Relaxed structures: CsAuHgTe2

Superlattices of CsAuHgTe2 and CsAuHgSe2 were built with (010) interfaces. Each has n planes of Te and then n of Se, and n was varied. Indices refer to the conventional cell of the ordered crystal (Cmme). Each stands free: its atoms and lattice relaxed, so the two kinds of layer share one in-plane lattice. The two pure crystals are given unstrained, in the same structure.

CsAuHgTe2 (Cmme), relaxed in HSE06 (VASP):
{"group": "Cmme", "cell": {"a": 7.347, "b": 14.77, "c": 7.192}, "sites": [["Au", "4d", 0, 0, 0.5], ["Cs", "4g", 0, 0.25, 0.7366], ["Hg", "4a", 0.25, 0, 0], ["Te", "8m", 0, 0.1075, 0.2173]]}

CsAuHgTe2 (Cmme), relaxed in PBEsol (Quantum ESPRESSO):
{"group": "Cmme", "cell": {"a": 6.991, "b": 14.28, "c": 7.204}, "sites": [["Au", "4d", 0, 0, 0.5], ["Cs", "4g", 0, 0.25, 0.2629], ["Hg", "4a", 0.25, 0, 0], ["Te", "8m", 0, 0.1142, 0.7783]]}

CsAuHgTeSe (Aem2), 1 + 1 superlattice, relaxed in PBEsol (Quantum ESPRESSO) (doubtful: two programs disagree under PBEsol):
{"group": "Aem2", "cell": {"a": 6.979, "b": 6.839, "c": 13.859}, "sites": [["Au", "4c", 0.4715, 0.25, 0.2599], ["Cs", "4c", 0.2608, 0.25, 0.9856], ["Hg", "4a", 0, 0, 0.248], ["Se", "4c", 0.1972, 0.25, 0.3667], ["Te", "4c", 0.2453, 0.25, 0.6399]]}

CsAuHgTeSe (Aem2), 1 + 1 superlattice, relaxed in r2SCAN (VASP) (doubtful: two programs disagree under PBEsol):
{"group": "Aem2", "cell": {"a": 6.958, "b": 7.041, "c": 14.312}, "sites": [["Au", "4c", 0.4737, 0.25, 0.7578], ["Cs", "4c", 0.2636, 0.25, 0.4862], ["Hg", "4a", 0, 0, 0.2491], ["Se", "4c", 0.1994, 0.25, 0.8632], ["Te", "4c", 0.241, 0.25, 0.1436]]}

CsAuHgTeSe (Pmma), 2 + 2 superlattice, relaxed in PBEsol (Quantum ESPRESSO):
{"group": "Pmma", "cell": {"a": 6.902, "b": 13.891, "c": 6.927}, "sites": [["Au", "4k", 0.25, 0.2383, 0.5258], ["Cs", "2e", 0.25, 0, 0.265], ["Cs", "2f", 0.25, 0.5, 0.7461], ["Hg", "4g", 0, 0.243, 0], ["Se", "4k", 0.25, 0.1296, 0.7981], ["Te", "4k", 0.25, 0.3565, 0.2382]]}

CsAuHgTeSe (Pmma), 2 + 2 superlattice, relaxed in r2SCAN (VASP):
{"group": "Pmma", "cell": {"a": 7.082, "b": 14.314, "c": 6.927}, "sites": [["Au", "4k", 0.25, 0.2392, 0.4755], ["Cs", "2e", 0.25, 0, 0.7316], ["Cs", "2f", 0.25, 0.5, 0.2568], ["Hg", "4g", 0, 0.243, 0], ["Se", "4k", 0.25, 0.1331, 0.2019], ["Te", "4k", 0.25, 0.3529, 0.7632]]}

CsAuHgSe2 (Cmme), relaxed in HSE06 (VASP):
{"group": "Cmme", "cell": {"a": 7.07, "b": 14.118, "c": 6.647}, "sites": [["Au", "4d", 0, 0, 0.5], ["Cs", "4g", 0, 0.25, 0.7374], ["Hg", "4a", 0.25, 0, 0], ["Se", "8m", 0, 0.1065, 0.2141]]}

CsAuHgSe2 (Cmme), relaxed in PBEsol (Quantum ESPRESSO):
{"group": "Cmme", "cell": {"a": 6.769, "b": 13.561, "c": 6.641}, "sites": [["Au", "4d", 0, 0, 0.5], ["Cs", "4g", 0, 0.25, 0.739], ["Hg", "4a", 0.25, 0, 0], ["Se", "8m", 0, 0.1133, 0.2195]]}
